Relaxed structures: C2/c CaGa4O7(20-1) on Fd-3m C(111)

1 cell of CaGa4O7(20-1) on 12 of C(111), with [1-12] along [1-21]; the film is strained by +1.3% and −4.4% in the plane and +1.6% along its normal. The learned potential PET-MAD placed the film on the substrate, for up to three pairs of terminations. DFT then relaxed up to 6 Å on each side of the interface, with the rest of the substrate held and the rest of the film rigid, and the same atoms of each slab alone.

The strained slab of C2/c CaGa4O7(20-1) alone (8 Ca, 32 Ga and 56 O atoms), relaxed in r2SCAN+rVV10:
96
Lattice="0 8.7173 0 -7.5494 -4.3586 0 0 0 34.56" pbc="T T F"
O -0.41 1.195 6.961
Ga -6.521 4.936 7.793
O -5.185 -2.787 8.33
Ga -1.512 1.705 8.297
O -6.646 3.227 8.362
O -2.281 0.031 8.767
Ca -1.259 6.83 8.82
O -3.191 2.431 9.007
O -0.637 3.046 9.294
O -2.666 5.349 9.711
Ga -3.551 0.752 9.87
Ga -4.449 5.638 9.941
Ga -5.972 2.65 9.988
O -5.311 0.957 10.123
Ga -2.224 3.637 10.054
O -0.08 6.58 10.725
O -5.215 4.136 10.87
Ca -6.755 -0.659 11.044
O -4.684 -1.683 11.099
O -2.718 0.334 11.51
O -2.172 3.174 11.803
O -7.366 -2.763 11.866
Ga -3.445 -1.165 12.351
Ga -1.562 1.526 12.36
Ga -6.101 4.804 12.405
Ga -0.439 6.425 12.503
O -2.201 6.375 12.905
O -7.391 0.426 13.088
O -6.975 3.417 13.323
Ca -2.862 4.23 13.615
O -4.85 5.357 13.619
O -4.287 -0.526 13.892
O -1.881 1.255 14.126
O -4.33 2.572 14.328
Ga -5.057 -1.985 14.802
Ga -3.593 0.979 14.771
Ga -7.443 0.081 14.884
Ga -5.979 3.044 14.854
O -6.708 -1.514 15.324
O -1.606 4.164 15.529
O -6.748 1.585 15.765
Ca -0.623 1.187 16.041
O -6.186 4.418 16.038
O -4.037 6.316 16.309
O -3.653 0.571 16.555
O -1.312 7.799 16.743
Ga -3.062 -1.063 17.19
Ga -4.905 4.928 17.232
Ga -1.927 3.88 17.31
Ga -0.085 6.604 17.27
O -3.678 3.732 17.756
O -1.337 2.246 17.946
O -0.954 5.218 18.194
Ca -4.365 1.628 18.461
O -6.352 2.755 18.465
O -5.79 -3.128 18.737
O -3.383 -1.347 18.971
O -5.833 -0.03 19.174
Ga -5.095 -1.623 19.617
Ga -6.56 4.13 19.648
Ga -7.481 0.441 19.7
Ga -1.396 1.837 19.73
O -0.661 0.242 20.17
O -3.108 1.561 20.375
O -0.701 3.341 20.611
O -0.139 6.175 20.884
Ca -2.126 7.302 20.887
O -5.54 3.714 21.155
O -5.18 -1.993 21.4
O -2.819 5.204 21.52
Ga -4.57 5.092 21.97
Ga -3.421 1.235 22.148
Ga -6.383 2.33 22.067
Ga -1.632 3.998 22.083
O -5.187 1.1 22.593
O -2.727 -0.334 22.786
O -2.465 2.596 22.977
Ca -5.847 -0.982 23.471
O -0.525 4.317 23.537
O -7.264 2.951 23.586
O -4.894 4.805 23.716
O -7.33 -2.619 24.219
Ga -6.569 4.474 24.425
Ga -1.396 2.473 24.507
Ga -2.861 -0.708 24.589
Ga -0.439 5.846 24.595
O -4.477 -1.244 25.144
O -1.989 6.495 25.154
O -2.196 0.842 25.427
Ca -3.862 5.338 25.649
O -2.294 3.439 25.85
O -6.81 1.03 25.883
O -5.95 4.047 26.124
Ga -3.043 1.955 26.552
Ga -5.874 2.321 26.59
O -4.435 1.94 27.607
